Relaxed structures from a DFT study of these cases:
- a parallel bilayer of WSe2 in AbA BcB stacking; under a vertical pressure of 2 GPa, sites lettered from the bottom, anions in capitals
- a parallel bilayer of WSe2 midway between AbA BcB and AbA CaC stacking; under a vertical pressure of 2 GPa, sites lettered from the bottom, anions in capitals
- a parallel bilayer of WSe2 in AbA AbA stacking; under a vertical pressure of 2 GPa, sites lettered from the bottom, anions in capitals
- a parallel bilayer of WSe2 sliding from AbA BcB to AbA CaC stacking; under a vertical pressure of 2 GPa, sites lettered from the bottom, anions in capitals
- a parallel bilayer of WSe2 with its upper layer shifted 1/6 of the cell's long diagonal from AbA AbA stacking; under a vertical pressure of 2 GPa, sites lettered from the bottom, anions in capitals
- a parallel bilayer of WSe2 with its upper layer shifted 5/12 of the cell's long diagonal from AbA AbA stacking; under a vertical pressure of 2 GPa, sites lettered from the bottom, anions in capitals

They can include metastable forms, forms that only their symmetry keeps from distorting, and reference structures, such as a clean host or a free molecule. Many lattices were held, and may come from another functional.

A free-standing sheet (4 Se and 2 W atoms), relaxed in r2SCAN+rVV10 under a vertical pressure of 2 GPa:
6
Lattice="2.8606 -1.6516 0 2.8606 1.6516 0 0 0 24" pbc="T T F"
Se 0 0 6.871
W 1.907 0 8.532
Se 0 0 10.195
Se 0 0 13.805
W 1.907 0 15.468
Se 0 0 17.129

A free-standing sheet (4 Se and 2 W atoms), relaxed in r2SCAN+rVV10 with the layers' lateral shift held under a vertical pressure of 2 GPa:
6
Lattice="2.8606 -1.6516 0 2.8606 1.6516 0 0 0 24" pbc="T T F"
Se 0.005 0 6.987
W 1.908 0 8.647
Se 5.716 0 10.31
Se 0.959 0 13.69
W 2.86 0 15.353
Se 0.949 0 17.013

A free-standing sheet (4 Se and 2 W atoms), relaxed in r2SCAN+rVV10 under a vertical pressure of 2 GPa:
6
Lattice="2.8606 -1.6516 0 2.8606 1.6516 0 0 0 24" pbc="T T F"
Se 0 0 7.146
W 1.907 0 8.806
Se 0 0 10.469
Se 1.907 0 13.531
W 3.814 0 15.193
Se 1.907 0 16.854

A free-standing sheet (4 Se and 2 W atoms), relaxed in r2SCAN+rVV10 with the layers' lateral shift held under a vertical pressure of 2 GPa:
6
Lattice="2.8606 -1.6516 0 2.8606 1.6516 0 0 0 24" pbc="T T F"
Se 5.719 0 7.12
W 1.907 0 8.781
Se 0.002 0 10.443
Se 2.382 0 13.557
W 4.291 0 15.219
Se 2.385 0 16.88

A free-standing sheet (4 Se and 2 W atoms), relaxed in r2SCAN+rVV10 with the layers' lateral shift held under a vertical pressure of 2 GPa:
6
Lattice="2.8606 -1.6516 0 2.8606 1.6516 0 0 0 24" pbc="T T F"
Se 0 0 7.1
W 1.907 0 8.76
Se 0 0 10.422
Se 2.861 0 13.578
W 4.768 0 15.24
Se 2.86 0 16.9

A free-standing sheet (4 Se and 2 W atoms), relaxed in rev-vdW-DF2 under a vertical pressure of 2 GPa:
6
Lattice="2.857 -1.6495 0 2.857 1.6495 0 0 0 24" pbc="T T F"
Se 0 0 6.86
W 1.905 0 8.54
Se 0 0 10.222
Se 0 0 13.778
W 1.905 0 15.46
Se 0 0 17.14

A free-standing sheet (4 Se and 2 W atoms), relaxed in rev-vdW-DF2 with the layers' lateral shift held under a vertical pressure of 2 GPa:
6
Lattice="2.857 -1.6495 0 2.857 1.6495 0 0 0 24" pbc="T T F"
Se 0.005 0 6.979
W 1.905 0 8.658
Se 5.708 0 10.341
Se 0.958 0 13.659
W 2.856 0 15.342
Se 0.947 0 17.021

A free-standing sheet (4 Se and 2 W atoms), relaxed in rev-vdW-DF2 under a vertical pressure of 2 GPa:
6
Lattice="2.857 -1.6495 0 2.857 1.6495 0 0 0 24" pbc="T T F"
Se 0 0 7.15
W 1.905 0 8.829
Se 0 0 10.513
Se 1.905 0 13.489
W 3.809 0 15.17
Se 1.905 0 16.85

A free-standing sheet (4 Se and 2 W atoms), relaxed in rev-vdW-DF2 with the layers' lateral shift held under a vertical pressure of 2 GPa:
6
Lattice="2.857 -1.6495 0 2.857 1.6495 0 0 0 24" pbc="T T F"
Se 5.711 0 7.121
W 1.905 0 8.8
Se 0.003 0 10.483
Se 2.379 0 13.518
W 4.286 0 15.199
Se 2.383 0 16.879

A free-standing sheet (4 Se and 2 W atoms), relaxed in rev-vdW-DF2 with the layers' lateral shift held under a vertical pressure of 2 GPa:
6
Lattice="2.857 -1.6495 0 2.857 1.6495 0 0 0 24" pbc="T T F"
Se -0.001 0 7.097
W 1.905 0 8.776
Se 0 0 10.458
Se 2.857 0 13.542
W 4.762 0 15.224
Se 2.856 0 16.903

A free-standing sheet (4 Se and 2 W atoms), relaxed in optB86b-vdW under a vertical pressure of 2 GPa:
6
Lattice="2.855 -1.6483 0 2.855 1.6483 0 0 0 24" pbc="T T F"
Se 0 0 6.857
W 1.903 0 8.537
Se 0 0 10.22
Se 0 0 13.78
W 1.903 0 15.463
Se 0 0 17.143

A free-standing sheet (4 Se and 2 W atoms), relaxed in optB86b-vdW with the layers' lateral shift held under a vertical pressure of 2 GPa:
6
Lattice="2.855 -1.6483 0 2.855 1.6483 0 0 0 24" pbc="T T F"
Se 0.005 0 6.974
W 1.904 0 8.654
Se 5.704 0 10.338
Se 0.957 0 13.662
W 2.854 0 15.345
Se 0.947 0 17.026

A free-standing sheet (4 Se and 2 W atoms), relaxed in optB86b-vdW under a vertical pressure of 2 GPa:
6
Lattice="2.855 -1.6483 0 2.855 1.6483 0 0 0 24" pbc="T T F"
Se 0 0 7.145
W 1.903 0 8.824
Se 0 0 10.508
Se 1.903 0 13.493
W 3.807 0 15.175
Se 1.903 0 16.855

A free-standing sheet (4 Se and 2 W atoms), relaxed in optB86b-vdW with the layers' lateral shift held under a vertical pressure of 2 GPa:
6
Lattice="2.855 -1.6483 0 2.855 1.6483 0 0 0 24" pbc="T T F"
Se 5.707 0 7.115
W 1.903 0 8.795
Se 0.003 0 10.478
Se 2.377 0 13.522
W 4.283 0 15.204
Se 2.381 0 16.885

A free-standing sheet (4 Se and 2 W atoms), relaxed in optB86b-vdW with the layers' lateral shift held under a vertical pressure of 2 GPa:
6
Lattice="2.855 -1.6483 0 2.855 1.6483 0 0 0 24" pbc="T T F"
Se -0.001 0 7.091
W 1.903 0 8.771
Se 0 0 10.454
Se 2.855 0 13.546
W 4.758 0 15.229
Se 2.854 0 16.909

A free-standing sheet (4 Se and 2 W atoms), relaxed in LDA under a vertical pressure of 2 GPa:
6
Lattice="2.8167 -1.6262 0 2.8167 1.6262 0 0 0 24" pbc="T T F"
Se 0 0 6.905
W 1.878 0 8.569
Se 0 0 10.236
Se 0 0 13.764
W 1.878 0 15.431
Se 0 0 17.095

A free-standing sheet (4 Se and 2 W atoms), relaxed in LDA with the layers' lateral shift held under a vertical pressure of 2 GPa:
6
Lattice="2.8167 -1.6262 0 2.8167 1.6262 0 0 0 24" pbc="T T F"
Se 0.005 0 7.033
W 1.878 0 8.697
Se 5.628 0 10.365
Se 0.944 0 13.635
W 2.816 0 15.303
Se 0.934 0 16.967

A free-standing sheet (4 Se and 2 W atoms), relaxed in LDA under a vertical pressure of 2 GPa:
6
Lattice="2.8167 -1.6262 0 2.8167 1.6262 0 0 0 24" pbc="T T F"
Se 0 0 7.228
W 1.878 0 8.892
Se 0 0 10.561
Se 1.878 0 13.44
W 3.756 0 15.107
Se 1.878 0 16.772

A free-standing sheet (4 Se and 2 W atoms), relaxed in LDA with the layers' lateral shift held under a vertical pressure of 2 GPa:
6
Lattice="2.8167 -1.6262 0 2.8167 1.6262 0 0 0 24" pbc="T T F"
Se 5.631 0 7.193
W 1.878 0 8.857
Se 0.003 0 10.526
Se 2.345 0 13.475
W 4.225 0 15.142
Se 2.349 0 16.807

A free-standing sheet (4 Se and 2 W atoms), relaxed in LDA with the layers' lateral shift held under a vertical pressure of 2 GPa:
6
Lattice="2.8167 -1.6262 0 2.8167 1.6262 0 0 0 24" pbc="T T F"
Se 5.633 0 7.167
W 1.878 0 8.831
Se 0.001 0 10.498
Se 2.817 0 13.502
W 4.695 0 15.169
Se 2.816 0 16.833

A free-standing sheet (4 Se and 2 W atoms), relaxed in r2SCAN+rVV10 with the layers' lateral shift held under a vertical pressure of 2 GPa:
6
Lattice="2.8606 -1.6516 0 2.8606 1.6516 0 0 0 24" pbc="T T F"
Se 2.86 1.646 7.051
W 1.907 -0.001 8.711
Se 2.861 -1.646 10.374
Se 2.861 0.407 13.626
W 4.768 0.414 15.289
Se 2.86 0.418 16.949
